Relaxed structures: V3W3Ge2

Films of V3W3Ge2 with (10-10) faces were cut to different thicknesses. Each has the bulk's composition, and bare surfaces. Indices refer to the conventional cell of the ordered crystal (R32). On the cubic axes of the simpler crystal in which V and W aren't told apart, (10-10) is of the type {211}. The in-plane lattice was held at the bulk's, and all atoms relaxed.

V3W3Ge2 (R32), relaxed in PBEsol:
{"group": "R32", "cell": {"a": 6.824, "c": 8.328}, "sites": [["Ge", "6c", 0, 0, 0.2394], ["V", "9d", 0, 0.2545, 0], ["W", "9e", 0, 0.7529, 0.5]]}

The (10-10) surface of V3W3Ge2 (R32), 3.9 Å film, relaxed in r2SCAN:
16
Lattice="6.8565 0 0 0 8.3692 0 0 0 15.9883" pbc="T T F"
Ge 3.268 5.039 6.717
Ge 3.541 0.891 6.776
W 5.758 4.176 6.863
V 1.094 8.338 6.883
V 1.672 2.952 7.138
W 5.2 7.057 7.146
W 6.109 1.334 7.661
V 0.783 5.498 7.683
V 4.211 2.871 8.306
W 2.681 7.035 8.328
W 1.772 1.312 8.842
V 5.101 5.417 8.851
V 4.523 0.031 9.106
W 2.33 4.193 9.125
Ge 0.112 7.479 9.213
Ge 6.697 3.331 9.271

The (10-10) surface of V3W3Ge2 (R32), 3.9 Å film, relaxed in PBEsol:
16
Lattice="6.8245 0 0 0 8.328 0 0 0 15.9883" pbc="T T F"
Ge 3.25 5.007 6.712
Ge 3.523 0.881 6.759
W 5.739 4.162 6.862
V 1.083 8.276 6.903
V 1.629 2.935 7.145
W 5.206 7.012 7.15
W 6.084 1.331 7.657
V 0.784 5.465 7.713
V 4.196 2.863 8.275
W 2.672 6.997 8.332
W 1.794 1.316 8.838
V 5.041 5.393 8.843
V 4.495 0.052 9.086
W 2.327 4.166 9.126
Ge 0.11 7.447 9.229
Ge 6.663 3.321 9.276

The (10-10) surface of V3W3Ge2 (R32), 5.9 Å film, relaxed in r2SCAN:
24
Lattice="6.8565 0 0 0 8.3692 0 0 0 17.9583" pbc="T T F"
W 5.792 4.151 6.722
V 1.065 8.286 6.72
Ge 3.536 0.787 6.991
V 1.546 2.893 6.986
Ge 3.278 4.929 6.954
W 5.249 7.022 7.007
W 6.159 1.348 7.554
V 0.71 5.525 7.555
V 4.356 2.843 8.477
W 2.578 7.02 8.459
W 1.781 1.395 8.979
Ge 0.009 3.565 8.991
V 5.086 5.579 8.979
Ge 0.009 7.594 8.968
W 2.578 4.139 9.499
V 4.356 8.316 9.481
W 6.159 1.442 10.405
V 0.71 5.634 10.403
Ge 3.536 2.003 10.968
W 5.249 4.137 10.952
Ge 3.278 6.23 11.005
V 1.546 8.266 10.972
V 1.065 2.873 11.239
W 5.792 7.008 11.236

The (10-10) surface of V3W3Ge2 (R32), 5.9 Å film, relaxed in PBEsol:
24
Lattice="6.8245 0 0 0 8.328 0 0 0 17.9583" pbc="T T F"
W 5.772 4.138 6.731
V 1.049 8.232 6.736
Ge 3.515 0.789 6.992
V 1.547 2.886 7.01
Ge 3.263 4.89 6.958
W 5.202 6.979 7.019
W 6.124 1.343 7.562
V 0.724 5.5 7.57
W 2.574 6.985 8.446
V 4.333 2.826 8.473
W 1.776 1.388 8.979
Ge 0.01 3.549 8.994
V 5.063 5.552 8.979
Ge 0.01 7.555 8.964
W 2.574 4.119 9.512
V 4.333 8.278 9.486
W 6.124 1.433 10.396
V 0.724 5.604 10.388
W 5.202 4.125 10.94
V 1.547 8.218 10.949
Ge 3.515 1.987 10.967
Ge 3.263 6.214 11
V 1.049 2.872 11.223
W 5.772 6.966 11.227

The (10-10) surface of V3W3Ge2 (R32), 7.9 Å film, relaxed in r2SCAN:
32
Lattice="6.8565 0 0 0 8.3692 0 0 0 19.9283" pbc="T T F"
W 5.767 4.119 6.81
V 1.052 8.267 6.774
Ge 3.504 0.841 6.925
Ge 3.279 4.986 6.862
V 1.583 2.967 7.055
W 5.192 7.094 7.066
W 6.119 1.301 7.577
V 0.734 5.487 7.572
W 2.563 6.995 8.419
V 4.372 2.796 8.465
W 1.707 1.386 8.882
V 5.162 5.523 8.879
Ge 0.027 3.51 9.106
Ge 0.009 7.553 9.08
W 2.598 4.188 9.449
V 4.328 8.358 9.438
W 6.026 1.391 10.48
V 0.899 5.591 10.491
Ge 3.456 2.07 10.823
Ge 3.437 6.395 10.848
V 1.734 0.057 11.05
W 5.135 4.194 11.046
V 0.943 2.783 11.463
W 5.991 6.954 11.51
V 4.162 0.092 12.357
W 2.691 4.279 12.351
V 5.011 2.612 12.873
W 1.763 6.855 12.862
Ge 0.076 4.738 13.004
Ge 6.707 0.594 13.066
W 2.339 1.46 13.119
V 4.48 5.681 13.155

The (10-10) surface of V3W3Ge2 (R32), 7.9 Å film, relaxed in PBEsol:
32
Lattice="6.8245 0 0 0 8.328 0 0 0 19.9283" pbc="T T F"
W 5.765 4.093 6.807
V 1.021 8.199 6.78
Ge 3.481 0.823 6.948
Ge 3.275 4.938 6.89
V 1.565 2.956 7.069
W 5.168 7.047 7.074
W 6.094 1.298 7.58
V 0.733 5.468 7.587
W 2.546 6.96 8.422
V 4.359 2.791 8.464
W 1.701 1.383 8.893
V 5.13 5.498 8.895
Ge 0.033 3.502 9.11
Ge 0.003 7.515 9.083
V 4.304 8.317 9.448
W 2.593 4.166 9.465
W 6.005 1.386 10.463
V 0.892 5.563 10.48
Ge 3.445 2.05 10.818
Ge 3.416 6.365 10.845
V 1.718 0.054 11.034
W 5.113 4.169 11.036
V 0.947 2.761 11.465
W 5.958 6.92 11.506
V 4.146 0.084 12.342
W 2.681 4.254 12.348
V 4.977 2.596 12.86
W 1.756 6.833 12.854
Ge 6.687 0.614 13.039
Ge 0.069 4.729 12.981
W 2.353 1.459 13.121
V 4.434 5.681 13.149

The (10-10) surface of V3W3Ge2 (R32), 9.8 Å film, relaxed in r2SCAN:
40
Lattice="6.8565 0 0 0 8.3692 0 0 0 21.8983" pbc="T T F"
W 5.798 4.134 6.759
V 1.038 8.266 6.75
Ge 3.496 0.808 6.949
Ge 3.28 4.917 6.922
V 1.463 2.937 6.968
W 5.228 7.074 7.027
W 6.12 1.319 7.551
V 0.734 5.498 7.562
W 2.581 6.996 8.427
V 4.356 2.808 8.464
W 1.742 1.432 8.913
V 5.134 5.584 8.907
Ge 0.021 7.578 9.036
Ge 0.019 3.542 9.071
V 4.309 8.353 9.449
W 2.61 4.17 9.486
W 6.028 1.392 10.423
V 0.903 5.589 10.451
V 1.729 0 10.949
W 5.092 4.185 10.949
Ge 3.439 6.364 10.941
Ge 3.439 2.005 10.957
V 0.903 2.78 11.448
W 6.028 6.977 11.475
V 4.309 0.016 12.45
W 2.61 4.199 12.413
Ge 0.019 4.827 12.827
Ge 0.021 0.791 12.862
V 5.134 2.786 12.991
W 1.742 6.937 12.985
V 4.356 5.561 13.434
W 2.581 1.373 13.471
V 0.734 2.871 14.336
W 6.12 7.051 14.347
W 5.228 1.295 14.871
V 1.463 5.432 14.93
Ge 3.496 7.561 14.949
Ge 3.28 3.452 14.976
V 1.038 0.103 15.148
W 5.798 4.236 15.139

The (10-10) surface of V3W3Ge2 (R32), 9.8 Å film, relaxed in PBEsol:
40
Lattice="6.8245 0 0 0 8.328 0 0 0 21.8983" pbc="T T F"
W 5.783 4.117 6.773
V 1.013 8.207 6.767
Ge 3.271 4.885 6.933
Ge 3.473 0.798 6.965
V 1.467 2.932 7.002
W 5.195 7.031 7.043
W 6.092 1.313 7.559
V 0.741 5.475 7.578
W 2.569 6.956 8.435
V 4.337 2.788 8.47
W 1.735 1.424 8.925
V 5.106 5.552 8.921
Ge 0.017 7.538 9.047
Ge 0.022 3.528 9.081
W 2.602 4.149 9.491
V 4.286 8.314 9.456
W 5.998 1.386 10.423
V 0.9 5.561 10.452
V 1.718 0 10.949
W 5.069 4.164 10.949
Ge 3.421 6.336 10.941
Ge 3.421 1.992 10.957
V 0.9 2.767 11.446
W 5.998 6.942 11.476
V 4.286 0.014 12.442
W 2.602 4.179 12.407
Ge 0.022 4.8 12.818
Ge 0.017 0.79 12.852
V 5.106 2.776 12.978
W 1.735 6.904 12.973
V 4.337 5.54 13.428
W 2.569 1.372 13.463
V 0.741 2.853 14.32
W 6.092 7.015 14.339
W 5.195 1.297 14.855
V 1.467 5.396 14.896
Ge 3.473 7.53 14.933
Ge 3.271 3.443 14.965
V 1.013 0.121 15.132
W 5.783 4.211 15.125
